Relaxed structures from a DFT study of N on O's site in Ta2O5 (C2/c)

They can include metastable forms and reference structures, such as a clean host or a free molecule. Learned potentials proposed many of the starting structures, and made any amorphous part.

A periodic cell (NO119Ta48, charge +2, atomic moments summing to 0.7 μB), relaxed in r2SCAN:
168
Lattice="-12.8228 0 -0.0563 -3.7247 7.3006 -10.7666 -3.7247 -7.3006 -10.7666" pbc="T T T"
O -17.822 -0.35 -20.9
O -7.792 0.459 -20.207
O -10.582 -0.351 -19.538
O -13.076 0.277 -18.984
O -15.985 -0.268 -18.736
O -12.072 -2.077 -18.162
O -18.49 0.319 -18.216
Ta -10.224 -1.208 -17.602
Ta -16.651 1.205 -17.631
O -8.458 -0.476 -17.504
O -14.873 1.935 -17.509
Ta -6.695 -1.222 -17.431
Ta -13.084 1.246 -17.425
O -17.675 -2.081 -16.88
O -11.182 0.41 -16.844
O -17.841 2.685 -16.847
O -7.356 -2.69 -16.285
O -13.697 -0.23 -16.271
N -8.083 2.369 -16.166
O -9.408 2.594 -16.17
O -16.642 0.266 -16.051
O -10.253 -2.15 -16.018
O -12.755 -2.779 -15.481
O -6.353 -0.273 -15.502
O -12.561 2.173 -15.536
Ta -17.338 -1.235 -14.95
Ta -17.321 3.623 -14.959
Ta -10.909 -3.671 -14.908
O -15.561 -1.944 -14.859
Ta -10.923 1.088 -14.888
O -15.533 2.921 -14.874
O -9.135 -4.376 -14.822
Ta -7.358 -3.681 -14.726
Ta -13.799 -1.271 -14.736
O -9.127 0.402 -14.745
Ta -13.758 3.65 -14.748
Ta -7.382 1.108 -14.568
O -5.556 2.081 -14.155
O -11.918 4.538 -14.166
O -5.525 -2.766 -14.15
O -11.886 -0.348 -14.139
O -14.424 5.125 -13.65
O -14.436 -4.613 -13.636
O -8.028 -2.178 -13.596
O -14.407 0.267 -13.648
O -8.031 2.689 -13.561
O -17.323 -5.135 -13.378
O -17.36 -0.249 -13.386
O -10.855 2.214 -13.428
O -17.329 4.579 -13.391
O -10.917 -2.713 -13.327
O -7.01 -4.525 -12.783
O -13.422 -2.087 -12.813
O -7.055 0.344 -12.752
O -13.388 2.763 -12.837
O -7.001 5.214 -12.785
Ta -11.582 -6.066 -12.225
Ta -5.168 -3.639 -12.202
O -16.216 -2.927 -12.178
Ta -11.575 -1.242 -12.178
Ta -5.122 1.293 -12.225
O -16.183 1.966 -12.189
Ta -11.555 3.675 -12.248
Ta -5.166 6.093 -12.209
O -9.806 -5.355 -12.127
Ta -14.451 -3.651 -12.068
O -9.812 -0.51 -12.101
Ta -14.4 1.234 -12.076
O -9.796 4.399 -12.12
Ta -14.435 6.098 -12.067
Ta -8.036 -6.068 -12.047
Ta -8.054 -1.259 -12.001
Ta -8.025 3.69 -12.016
O -12.604 -4.524 -11.48
O -6.187 -2.082 -11.459
O -12.59 0.327 -11.488
O -6.17 2.786 -11.46
O -12.584 5.202 -11.485
O -15.111 -0.26 -10.985
O -15.095 4.586 -10.967
O -15.119 -5.124 -10.927
O -8.714 -2.737 -10.904
O -8.688 2.172 -10.913
O -8.693 7.034 -10.918
O -11.586 -7.033 -10.653
O -5.137 0.312 -10.65
O -11.562 2.676 -10.693
O -5.17 -4.609 -10.64
O -11.561 -2.184 -10.61
O -5.166 5.132 -10.636
O -7.687 -5.22 -10.096
O -14.089 -2.775 -10.125
O -7.671 -0.354 -10.095
O -14.076 2.081 -10.138
O -7.672 4.525 -10.081
Ta -5.796 -1.157 -9.57
Ta -12.244 6.057 -9.552
Ta -5.837 -6.129 -9.544
Ta -12.293 -3.685 -9.531
O -4.049 -1.929 -9.469
Ta -12.23 1.207 -9.547
Ta -5.823 3.631 -9.509
Ta -15.127 -6.127 -9.376
O -10.505 -4.417 -9.433
Ta -15.108 -1.211 -9.411
O -10.464 0.485 -9.438
Ta -8.691 1.2 -9.352
O -4.054 2.916 -9.431
Ta -15.098 3.622 -9.394
O -10.472 5.363 -9.432
Ta -8.754 -3.73 -9.343
Ta -8.692 6.067 -9.349
O -13.298 -5.216 -8.78
O -6.804 -2.774 -8.79
O -13.256 -0.353 -8.804
O -6.85 2.091 -8.773
O -13.27 4.524 -8.805
O -9.324 -2.196 -8.229
O -2.947 0.277 -8.229
O -9.359 2.697 -8.234
O -2.97 5.124 -8.233
O -3.002 -4.657 -8.148
O -5.829 -5.137 -7.989
O -12.278 -2.723 -7.961
O -5.83 -0.253 -7.967
O -12.244 2.173 -7.981
O -5.822 4.598 -7.935
O -14.793 -2.085 -7.464
O -8.304 -4.522 -7.41
O -8.337 0.325 -7.406
O -14.758 2.778 -7.445
Ta -6.467 -3.533 -7.033
O -4.736 -2.805 -6.869
Ta -12.91 -1.181 -6.878
Ta -12.921 3.669 -6.859
O -11.132 -0.511 -6.768
Ta -6.505 1.241 -6.83
O -11.144 4.379 -6.756
Ta -2.968 -3.569 -6.663
Ta -9.358 -1.207 -6.665
O -4.728 1.94 -6.735
Ta -9.37 3.667 -6.67
Ta -2.954 1.234 -6.649
O -7.498 -2.181 -6.057
O -13.93 0.34 -6.128
O -7.523 2.78 -6.085
O -10.037 -2.712 -5.564
O -10.031 2.162 -5.554
O -3.611 -0.279 -5.537
O -12.967 -2.208 -5.333
O -6.505 0.247 -5.276
O -12.925 2.7 -5.294
O -2.653 -2.824 -4.711
O -9.009 -0.362 -4.74
O -2.611 2.085 -4.703
Ta -13.588 1.196 -4.177
O -5.395 -1.961 -4.056
Ta -7.161 -1.227 -4.134
O -11.812 0.484 -4.092
Ta -3.63 -1.229 -3.958
Ta -10.036 1.189 -3.991
O -1.783 -0.359 -3.391
O -8.199 2.083 -3.405
O -4.308 0.266 -2.852
O -7.165 -0.264 -2.567
O -9.687 0.334 -2.047
O -12.482 -0.508 -1.416
O -2.461 0.338 -0.708

A periodic cell (NO119Ta48, charge +5), relaxed in r2SCAN:
168
Lattice="-12.8228 0 -0.0563 -3.7247 7.3006 -10.7666 -3.7247 -7.3006 -10.7666" pbc="T T T"
O -7.706 0.589 -20.088
O -10.532 -0.367 -19.563
O -13.07 0.231 -19.036
O -15.918 -0.366 -18.809
O -18.462 0.295 -18.276
O -12.034 -2.111 -18.198
Ta -16.562 1.022 -17.749
Ta -10.194 -1.237 -17.604
O -14.883 1.906 -17.564
O -8.421 -0.524 -17.53
Ta -13.101 1.16 -17.453
O -7.141 2.305 -17.504
Ta -6.675 -1.288 -17.431
O -17.644 -2.124 -16.903
O -11.23 0.326 -16.885
O -17.978 2.522 -16.718
N -6.474 2.203 -16.516
O -7.327 -2.747 -16.307
O -13.759 -0.31 -16.344
O -16.614 0.204 -16.105
O -10.209 -2.181 -16.023
O -10.209 2.704 -16.024
O -12.722 -2.806 -15.51
O -6.322 -0.31 -15.526
O -12.709 2.047 -15.522
Ta -17.279 -1.267 -14.953
Ta -10.871 1.152 -14.963
Ta -10.887 -3.692 -14.926
O -9.016 0.579 -14.933
Ta -17.27 3.643 -14.91
O -9.109 -4.39 -14.813
O -15.523 -1.977 -14.842
Ta -13.74 -1.282 -14.765
O -15.552 2.905 -14.847
Ta -13.729 3.59 -14.815
Ta -7.362 -3.642 -14.677
Ta -7.253 1.095 -14.507
O -5.495 -2.784 -14.155
O -11.883 -0.378 -14.198
O -11.921 4.489 -14.205
O -5.479 2.112 -14.082
O -14.4 0.24 -13.664
O -7.955 2.756 -13.702
O -14.441 5.109 -13.74
O -14.448 -4.639 -13.647
O -8.007 -2.138 -13.623
O -17.299 -5.136 -13.387
O -17.323 -0.253 -13.401
O -10.863 2.108 -13.376
O -17.32 4.65 -13.396
O -10.886 -2.734 -13.347
O -13.379 2.765 -12.858
O -6.996 -4.505 -12.773
O -13.399 -2.124 -12.825
O -7.011 0.331 -12.791
O -6.997 5.214 -12.723
Ta -11.557 -1.237 -12.259
Ta -11.509 3.611 -12.308
Ta -11.577 -6.095 -12.235
Ta -5.128 -3.65 -12.208
O -16.192 -2.918 -12.158
Ta -5.033 1.238 -12.164
O -16.135 1.972 -12.157
O -9.756 4.335 -12.159
Ta -14.402 6.044 -12.176
O -9.815 -5.337 -12.079
Ta -14.436 -3.665 -12.092
O -9.786 -0.51 -12.148
Ta -14.353 1.228 -12.116
Ta -5.098 6.147 -12.14
Ta -8.057 -1.293 -11.962
Ta -8.007 3.557 -12.01
Ta -8.044 -5.97 -11.925
O -12.604 -4.564 -11.47
O -6.172 -2.107 -11.457
O -12.586 0.311 -11.499
O -6.148 2.741 -11.472
O -12.556 5.176 -11.53
O -8.736 -2.779 -10.959
O -15.134 -0.226 -10.96
O -8.683 2.084 -10.975
O -15.076 4.561 -11.042
O -15.098 -5.107 -10.875
O -8.648 7.019 -10.945
O -11.573 -7.084 -10.666
O -11.559 -2.205 -10.676
O -11.545 2.686 -10.698
O -5.148 -4.598 -10.623
O -5.124 0.226 -10.626
O -5.121 5.121 -10.616
O -14.066 -2.766 -10.17
O -14.05 2.073 -10.152
O -14.061 6.876 -10.201
O -7.668 -5.212 -10.065
O -7.661 -0.383 -10.114
O -7.639 4.476 -10.127
Ta -12.121 5.911 -9.665
Ta -12.216 -3.678 -9.578
Ta -12.211 1.222 -9.58
Ta -14.949 -6.281 -9.458
Ta -5.773 -6.1 -9.506
Ta -15.02 -1.255 -9.47
Ta -5.803 -1.282 -9.528
O -10.458 0.459 -9.457
O -4.025 2.874 -9.453
Ta -15.084 3.621 -9.469
Ta -5.796 3.595 -9.518
O -10.383 5.275 -9.477
O -10.482 -4.433 -9.433
Ta -8.595 6.051 -9.377
Ta -8.721 -3.672 -9.315
O -4.008 -1.964 -9.35
Ta -8.687 1.157 -9.344
O -6.883 -2.796 -8.807
O -13.306 -0.322 -8.791
O -6.835 2.052 -8.796
O -13.227 4.48 -8.84
O -13.388 -5.176 -8.734
O -9.381 -2.156 -8.271
O -9.342 2.684 -8.277
O -2.921 5.095 -8.259
O -12.174 -2.677 -8.03
O -12.223 2.151 -7.991
O -5.85 -5.14 -7.938
O -5.815 -0.306 -7.947
O -5.81 4.56 -7.949
O -3.056 -0.108 -7.835
O -14.638 -2.243 -7.554
O -14.756 2.716 -7.511
O -8.379 -4.531 -7.415
O -8.33 0.326 -7.437
Ta -12.834 -1.21 -6.908
Ta -6.495 1.213 -6.857
Ta -12.85 3.664 -6.883
Ta -6.588 -3.693 -6.846
O -4.878 -2.802 -6.822
O -4.703 1.93 -6.77
O -11.108 4.368 -6.763
Ta -9.335 -1.22 -6.67
O -11.116 -0.473 -6.734
Ta -9.32 3.644 -6.699
Ta -2.918 1.375 -6.559
Ta -3.371 -1.786 -6.545
O -7.554 -2.103 -6.093
O -13.978 0.228 -6.071
O -7.508 2.759 -6.108
O -10.046 -2.748 -5.61
O -10.022 2.147 -5.585
O -12.959 -2.311 -5.404
O -3.755 -0.257 -5.424
O -6.508 0.245 -5.285
O -12.941 2.638 -5.342
O -2.749 -2.536 -4.867
O -9.017 -0.368 -4.739
O -2.625 2.053 -4.711
Ta -7.186 -1.232 -4.158
Ta -13.545 1.161 -4.171
O -11.798 0.447 -4.073
O -5.402 -1.922 -3.997
Ta -10.018 1.197 -4.014
Ta -3.703 -1.154 -3.609
O -8.196 2.066 -3.407
O -1.807 -0.322 -3.314
O -4.368 0.401 -2.807
O -7.175 -0.28 -2.578
O -9.676 0.312 -2.059
O -12.431 -0.475 -1.364
O -2.421 0.356 -0.667

A periodic cell (NO119Ta48, charge +4, atomic moments summing to 0.8 μB), relaxed in r2SCAN:
168
Lattice="-12.8228 0 -0.0563 -3.7247 7.3006 -10.7666 -3.7247 -7.3006 -10.7666" pbc="T T T"
O -17.792 -0.413 -20.947
O -7.722 0.607 -20.064
O -10.545 -0.345 -19.547
O -13.082 0.245 -19.023
O -15.978 -0.329 -18.8
O -12.038 -2.098 -18.182
O -18.51 0.344 -18.232
Ta -16.595 1.063 -17.674
Ta -10.202 -1.23 -17.585
O -8.425 -0.514 -17.498
O -14.897 1.911 -17.534
Ta -6.678 -1.27 -17.403
Ta -13.119 1.163 -17.432
O -7.159 2.8 -17.244
O -17.643 -2.117 -16.894
O -11.228 0.348 -16.877
O -17.888 2.49 -16.649
N -6.425 2.126 -16.431
O -7.331 -2.762 -16.307
O -13.751 -0.312 -16.336
O -16.593 0.161 -16.079
O -10.216 -2.168 -16.006
O -10.202 2.739 -16.022
O -12.723 -2.797 -15.494
O -6.306 -0.388 -15.462
O -12.706 2.067 -15.519
Ta -10.87 1.176 -14.958
Ta -10.909 -3.684 -14.905
Ta -17.29 -1.287 -14.916
O -9.011 0.597 -14.945
Ta -17.292 3.659 -14.857
O -9.129 -4.393 -14.81
O -15.512 -1.989 -14.825
O -15.545 2.93 -14.848
Ta -13.739 3.611 -14.808
Ta -7.362 -3.708 -14.714
Ta -13.749 -1.277 -14.743
Ta -7.237 1.098 -14.541
O -11.87 -0.358 -14.186
O -11.917 4.509 -14.195
O -5.5 -2.82 -14.147
O -5.452 2.085 -14.039
O -14.392 0.277 -13.685
O -7.951 2.73 -13.676
O -14.439 5.125 -13.716
O -14.447 -4.637 -13.609
O -8.005 -2.175 -13.63
O -17.313 -5.151 -13.355
O -17.308 -0.278 -13.368
O -10.862 2.131 -13.371
O -10.9 -2.725 -13.328
O -17.297 4.644 -13.321
O -7.011 -4.513 -12.761
O -13.411 -2.107 -12.816
O -7.003 0.325 -12.804
O -13.378 2.788 -12.845
O -7.015 5.255 -12.716
Ta -11.519 3.625 -12.285
Ta -11.602 -6.095 -12.224
Ta -5.149 -3.641 -12.2
O -16.21 -2.922 -12.162
Ta -11.551 -1.211 -12.245
O -9.783 -0.498 -12.156
Ta -5.045 1.238 -12.153
O -9.755 4.348 -12.156
O -9.831 -5.324 -12.078
Ta -14.443 -3.645 -12.06
Ta -14.354 1.242 -12.12
O -16.142 1.975 -12.141
Ta -14.407 6.041 -12.143
Ta -5.105 6.158 -12.119
Ta -8.042 -1.291 -12.009
Ta -8.005 3.581 -12.016
Ta -8.069 -5.945 -11.893
O -6.192 -2.105 -11.465
O -12.582 0.336 -11.506
O -6.142 2.761 -11.454
O -12.56 5.193 -11.505
O -12.621 -4.557 -11.449
O -8.76 -2.758 -10.967
O -15.124 -0.249 -11.043
O -8.674 2.114 -10.959
O -15.075 4.565 -11.006
O -8.662 7.028 -10.94
O -15.118 -5.094 -10.846
O -11.575 -7.073 -10.653
O -11.58 -2.174 -10.653
O -11.554 2.697 -10.685
O -5.17 -4.58 -10.603
O -5.155 0.226 -10.62
O -5.132 5.151 -10.589
O -7.7 -5.195 -10.056
O -14.09 -2.749 -10.142
O -7.679 -0.374 -10.118
O -14.059 2.074 -10.135
O -7.645 4.498 -10.115
Ta -12.27 -3.644 -9.564
Ta -12.229 1.217 -9.554
Ta -12.132 5.936 -9.622
Ta -5.78 -6.083 -9.497
Ta -5.834 -1.271 -9.509
Ta -15.102 -1.182 -9.485
O -10.457 0.482 -9.461
Ta -5.81 3.611 -9.504
Ta -14.953 -6.27 -9.433
O -10.531 -4.404 -9.425
O -4.034 -1.953 -9.424
O -4.035 2.903 -9.426
Ta -15.088 3.62 -9.427
O -10.392 5.3 -9.447
Ta -8.601 6.067 -9.364
Ta -8.772 -3.633 -9.324
Ta -8.684 1.161 -9.346
O -6.946 -2.78 -8.822
O -13.249 -0.349 -8.804
O -6.839 2.084 -8.773
O -13.228 4.484 -8.822
O -13.422 -5.157 -8.708
O -9.426 -2.133 -8.257
O -9.346 2.693 -8.263
O -2.946 0.244 -8.201
O -2.913 5.122 -8.24
O -12.253 -2.699 -7.972
O -5.851 -0.244 -7.982
O -12.234 2.151 -7.97
O -5.844 -5.106 -7.925
O -5.811 4.577 -7.931
O -14.766 -2.07 -7.544
O -14.758 2.754 -7.462
O -8.416 -4.515 -7.418
O -8.345 0.34 -7.426
Ta -6.646 -3.686 -6.858
O -5.056 -2.592 -6.931
Ta -12.844 -1.179 -6.9
Ta -12.866 3.673 -6.863
Ta -6.475 1.234 -6.837
O -11.114 4.373 -6.76
Ta -9.34 -1.189 -6.656
O -11.134 -0.454 -6.707
Ta -2.87 1.265 -6.659
O -4.684 1.865 -6.678
Ta -9.326 3.65 -6.692
Ta -3.33 -2.415 -6.306
O -7.604 -2.092 -6.074
O -13.941 0.31 -6.11
O -7.511 2.769 -6.093
O -10.078 -2.721 -5.594
O -3.549 -0.594 -5.584
O -10.032 2.166 -5.561
O -13.052 -2.259 -5.377
O -6.502 0.237 -5.28
O -12.941 2.687 -5.294
O -9.02 -0.348 -4.718
O -2.645 1.995 -4.696
O -2.712 -2.803 -4.536
Ta -7.176 -1.229 -4.15
Ta -13.565 1.202 -4.167
O -11.814 0.465 -4.073
O -5.373 -1.907 -4.019
Ta -10.039 1.202 -3.997
Ta -3.682 -1.089 -3.617
O -8.204 2.077 -3.391
O -1.797 -0.329 -3.321
O -4.376 0.426 -2.817
O -7.173 -0.269 -2.572
O -9.681 0.32 -2.038
O -12.434 -0.465 -1.339
O -2.428 0.375 -0.645

A periodic cell (NO49Ta20, charge +3), relaxed in r2SCAN:
70
Lattice="6.4114 -7.3006 0.0282 -7.7548 -2.4335 5.341 -5.068 -7.3006 -5.3974" pbc="T T T"
Ta -0.743 -13.394 -4.099
Ta -3.659 -10.982 -4.031
O -5.368 -6.73 -3.98
Ta -3.529 -6.217 -3.952
O -1.795 -14.927 -3.351
O -1.831 -10.096 -3.449
O -4.328 -9.465 -2.928
O -7.178 -9.989 -2.554
O -0.767 -7.596 -2.613
O -0.781 -12.402 -2.548
O 3.187 -9.31 -2.078
O -3.239 -7.002 -2.062
O -4.401 -4.686 -2.077
O -3.344 -11.815 -2.038
Ta -1.585 -10.974 -1.463
Ta -1.373 -6.171 -1.489
O 0.085 -10.016 -1.356
Ta -7.824 -8.482 -1.425
O -6.078 -7.749 -1.373
O -6.079 -12.611 -1.323
Ta -4.318 -8.516 -1.348
O 0.363 -5.418 -1.321
Ta -4.318 -13.352 -1.187
Ta 2.102 -6.233 -1.169
Ta 1.887 -10.25 -1.078
O -8.873 -11.833 -0.752
O -2.487 -14.266 -0.676
O -2.539 -9.394 -0.688
O 3.985 -6.957 -0.66
N -4.119 -4.93 -0.711
O -2.645 -4.725 -0.59
O 1.512 -7.878 -0.252
O -5.028 -9.995 -0.246
O 1.438 -2.755 -0.232
O -5.011 -14.779 -0.029
O -7.891 -14.323 0.111
O -1.435 -11.881 0.132
O -7.856 -9.506 0.112
O -1.379 -7.096 0.104
O -1.531 -2.234 0.065
O -10.386 -10.085 0.583
O -3.958 -7.621 0.612
O -3.911 -12.457 0.659
O 2.411 -5.286 0.678
O -4.016 -2.784 0.781
Ta -8.462 -11.067 1.173
Ta -2.084 -8.552 1.21
O -6.694 -6.736 1.2
Ta -8.51 -6.071 1.221
Ta -4.942 -10.883 1.347
O -0.372 -4.392 1.295
Ta -2.121 -3.658 1.298
O -6.696 -11.728 1.387
O -0.324 -9.239 1.411
Ta 1.407 -8.45 1.616
Ta -4.908 -6.249 1.587
O -3.115 -10.076 1.977
O -9.603 -7.59 2.013
O -3.161 -5.223 2.006
O -5.63 -4.553 2.375
O -5.632 -9.43 2.485
O 0.71 -6.955 2.559
O -2.148 -7.558 2.791
O -8.469 -5.126 2.793
O -4.69 -6.992 3.311
O -4.633 -2.077 3.352
Ta -2.709 -10.911 3.914
Ta -2.719 -6.085 3.931
Ta -5.624 -3.706 4.012
O -0.963 -10.21 4.059

A periodic cell (NO49Ta20, charge +2, atomic moments summing to 0.7 μB), relaxed in r2SCAN:
70
Lattice="6.4114 -7.3006 0.0282 -7.7548 -2.4335 5.341 -5.068 -7.3006 -5.3974" pbc="T T T"
Ta -0.761 -13.387 -4.094
O -5.395 -6.802 -4.054
Ta -3.65 -10.955 -4.003
Ta -3.631 -6.101 -3.958
O -1.779 -14.94 -3.366
O -1.798 -10.074 -3.413
O -4.303 -9.454 -2.879
O 2.093 -11.863 -2.811
O -0.759 -12.425 -2.523
O -7.129 -9.958 -2.519
O -0.71 -7.665 -2.531
O -3.291 -11.802 -2.034
O 3.178 -9.324 -2.024
O -3.266 -6.959 -2.046
Ta -1.355 -6.245 -1.547
Ta -1.523 -10.939 -1.445
Ta 2.015 -10.705 -1.384
Ta -7.835 -8.446 -1.414
O -6.06 -7.736 -1.361
O 0.33 -5.352 -1.359
Ta -4.275 -13.361 -1.259
O -6.035 -12.612 -1.317
O 0.247 -10.152 -1.348
Ta -4.305 -8.494 -1.307
Ta 2.096 -6.108 -1.199
O -2.444 -14.223 -0.67
O -8.842 -11.819 -0.717
O -2.479 -9.368 -0.693
O 3.965 -6.943 -0.655
O -2.852 -4.766 -0.493
O -4.983 -9.991 -0.211
N -4.176 -5.103 -0.213
O 1.461 -2.704 -0.185
O -4.948 -14.843 -0.143
O 1.433 -7.593 -0.144
O -7.846 -14.319 0.143
O -1.439 -11.853 0.145
O -7.837 -9.441 0.141
O -1.436 -7.033 0.129
O -1.491 -2.246 0.062
O -10.341 -10.057 0.636
O -3.982 -2.772 0.64
O -3.911 -12.478 0.687
O -3.958 -7.655 0.674
O 2.454 -5.211 0.694
Ta -8.499 -11.036 1.137
Ta -2.077 -8.527 1.236
O -6.662 -6.674 1.206
Ta -8.511 -6.05 1.246
O -6.714 -11.673 1.339
O -0.365 -4.351 1.308
Ta -2.121 -3.605 1.341
Ta -4.941 -10.903 1.373
O -0.318 -9.236 1.366
Ta 1.451 -8.524 1.477
Ta -4.883 -6.177 1.578
O -3.11 -10.063 1.992
O -9.519 -7.608 2.037
O -3.082 -5.181 2.095
O -5.619 -9.432 2.521
O -5.59 -4.536 2.453
O 0.773 -7.015 2.563
O -2.096 -7.561 2.828
O -8.471 -5.097 2.803
O -4.612 -6.944 3.35
O -4.587 -2.074 3.359
Ta -2.743 -10.882 3.935
Ta -2.687 -6.08 3.957
O -0.975 -10.191 4.052
Ta -5.624 -3.621 4.071

A periodic cell (NO49Ta20, charge +2, atomic moments summing to 0.7 μB), relaxed in r2SCAN:
70
Lattice="6.4114 -7.3006 0.0282 -7.7548 -2.4335 5.341 -5.068 -7.3006 -5.3974" pbc="T T T"
Ta -0.722 -13.449 -4.128
O -5.369 -6.885 -4.101
Ta -3.566 -11.004 -3.984
Ta -3.592 -6.183 -4.047
O -1.802 -15.008 -3.426
O -1.753 -10.122 -3.423
O 2.083 -11.968 -2.949
O -4.28 -9.501 -2.902
O -7.191 -10.035 -2.668
O -0.752 -12.493 -2.557
O -0.746 -7.593 -2.595
O 3.169 -9.356 -2.063
O -3.261 -6.966 -2.088
O -3.245 -11.844 -2.034
Ta -1.419 -10.955 -1.463
Ta 2.159 -10.879 -1.51
Ta -7.8 -8.537 -1.506
Ta -1.412 -6.095 -1.498
O 0.363 -10.254 -1.447
Ta -4.265 -8.504 -1.358
O -6.05 -7.804 -1.434
O 0.369 -5.407 -1.355
O -6.025 -12.652 -1.326
Ta -4.253 -13.335 -1.202
Ta 2.107 -6.193 -1.188
O -2.501 -4.574 -0.778
O -2.428 -14.284 -0.746
O -8.836 -11.871 -0.74
O -2.441 -9.396 -0.733
O 3.994 -6.978 -0.697
O -4.925 -14.924 -0.241
O -4.942 -9.991 -0.228
O 1.506 -7.725 -0.161
O 1.452 -2.754 -0.152
O -7.82 -14.377 0.122
O -1.406 -11.901 0.114
O -7.82 -9.521 0.051
O -1.42 -7.041 0.095
O -1.616 -2.235 0.086
N -4.756 -4.49 0.273
O -3.912 -12.518 0.632
O -10.313 -10.133 0.614
O -3.951 -7.585 0.588
O 2.482 -5.28 0.675
O -4.192 -3.283 0.688
Ta -8.455 -11.023 1.191
Ta -2.09 -8.535 1.202
O -6.672 -6.779 1.186
Ta -8.484 -6.116 1.192
Ta -2.022 -3.787 1.219
O -6.676 -11.702 1.308
O -0.345 -9.273 1.345
O -0.282 -4.454 1.325
Ta -4.936 -10.891 1.36
Ta 1.347 -8.414 1.587
Ta -4.921 -6.217 1.604
O -9.514 -7.657 1.904
O -3.099 -10.087 1.971
O -3.067 -5.28 2.032
O -5.616 -9.443 2.479
O 0.702 -6.95 2.49
O -5.682 -4.674 2.581
O -2.105 -7.593 2.797
O -8.497 -5.159 2.763
O -4.63 -2.109 3.294
O -4.614 -6.991 3.366
Ta -2.739 -10.945 3.91
Ta -2.7 -6.102 3.955
O -0.978 -10.263 4.075
Ta -5.612 -3.68 4.11
